Relaxed crystal structures

Tl2MnO3 (P21/m), relaxed in r2SCAN+U:
{"group": "P2_1/m", "cell": {"a": 5.847, "b": 4.921, "c": 8.433, "beta": 101.53}, "sites": [["Tl", "2e", 0.1104, 0.25, 0.3511], ["Tl", "2e", 0.4474, 0.25, 0.8303], ["Mn", "2a", 0, 0, 0], ["O", "2e", 0.2432, 0.25, 0.0886], ["O", "2e", 0.8148, 0.25, 0.0942], ["O", "2e", 0.9464, 0.25, 0.8249]]}

CsTlMnO3 (P21/m), relaxed in r2SCAN+U:
{"group": "P2_1/m", "cell": {"a": 6.315, "b": 4.933, "c": 9.106, "beta": 108.21}, "sites": [["Tl", "2e", 0.1486, 0.25, 0.3293], ["Cs", "2e", 0.4168, 0.25, 0.8156], ["Mn", "2a", 0, 0, 0], ["O", "2e", 0.2381, 0.25, 0.0905], ["O", "2e", 0.8443, 0.25, 0.0913], ["O", "2e", 0.9241, 0.25, 0.8328]]}

Cs2MnO3 (P21/m), relaxed in r2SCAN+U:
{"group": "P2_1/m", "cell": {"a": 6.321, "b": 4.965, "c": 9.447, "beta": 108.86}, "sites": [["Cs", "2e", 0.1702, 0.25, 0.3515], ["Cs", "2e", 0.4214, 0.25, 0.8373], ["Mn", "2a", 0, 0, 0], ["O", "2e", 0.2392, 0.25, 0.0828], ["O", "2e", 0.841, 0.25, 0.0829], ["O", "2e", 0.9201, 0.25, 0.8347]]}

CsAgMnO3 (P21/m), relaxed in r2SCAN+U:
{"group": "P2_1/m", "cell": {"a": 6.423, "b": 5.056, "c": 6.386, "beta": 98.1}, "sites": [["Ag", "2e", 0.9109, 0.25, 0.4479], ["Cs", "2e", 0.4722, 0.25, 0.7608], ["Mn", "2a", 0, 0, 0], ["O", "2e", 0.2078, 0.25, 0.1113], ["O", "2e", 0.8205, 0.25, 0.1204], ["O", "2e", 0.9602, 0.25, 0.7741]]}

CsAgMnO3 (P21/m), relaxed in HSE06:
{"group": "P2_1/m", "cell": {"a": 6.512, "b": 5.045, "c": 6.414, "beta": 99.01}, "sites": [["Ag", "2e", 0.9039, 0.25, 0.4511], ["Cs", "2e", 0.474, 0.25, 0.7678], ["Mn", "2a", 0, 0, 0], ["O", "2e", 0.2069, 0.25, 0.1021], ["O", "2e", 0.8295, 0.25, 0.1235], ["O", "2e", 0.9484, 0.25, 0.7765]]}

RbAgMnO3 (P21/m), relaxed in r2SCAN+U:
{"group": "P2_1/m", "cell": {"a": 6.139, "b": 5.032, "c": 6.38, "beta": 98.23}, "sites": [["Ag", "2e", 0.9023, 0.25, 0.4477], ["Rb", "2e", 0.4728, 0.25, 0.7786], ["Mn", "2a", 0, 0, 0], ["O", "2e", 0.2175, 0.25, 0.1113], ["O", "2e", 0.8119, 0.25, 0.1203], ["O", "2e", 0.9574, 0.25, 0.7734]]}

KAgMnO3 (P21/m), relaxed in r2SCAN+U:
{"group": "P2_1/m", "cell": {"a": 5.926, "b": 5.012, "c": 6.41, "beta": 99.46}, "sites": [["Ag", "2e", 0.8936, 0.25, 0.4492], ["K", "2e", 0.473, 0.25, 0.795], ["Mn", "2a", 0, 0, 0], ["O", "2e", 0.2293, 0.25, 0.1062], ["O", "2e", 0.8096, 0.25, 0.1223], ["O", "2e", 0.9429, 0.25, 0.7735]]}

CsAgMnO3 (Pmma), relaxed in r2SCAN+U:
{"group": "Pmma", "cell": {"a": 5.539, "b": 6.538, "c": 7.166}, "sites": [["Cs", "2f", 0.25, 0.5, 0.2264], ["Ag", "2c", 0, 0, 0.5], ["Mn", "2e", 0.25, 0, 0.0401], ["O", "2e", 0.25, 0, 0.2936], ["O", "4g", 0, 0.1869, 0]]}

CsAgMnO3 (Pbcm), relaxed in r2SCAN+U:
{"group": "Pbcm", "cell": {"a": 6.43, "b": 12.604, "c": 5.059}, "sites": [["Cs", "4d", 0.5702, 0.1299, 0.25], ["Ag", "4d", 0.9182, 0.4731, 0.25], ["Mn", "4c", 0.0835, 0.25, 0], ["O", "4d", 0.2711, 0.3072, 0.25], ["O", "4d", 0.8822, 0.3089, 0.25], ["O", "4d", 0.075, 0.1368, 0.25]]}
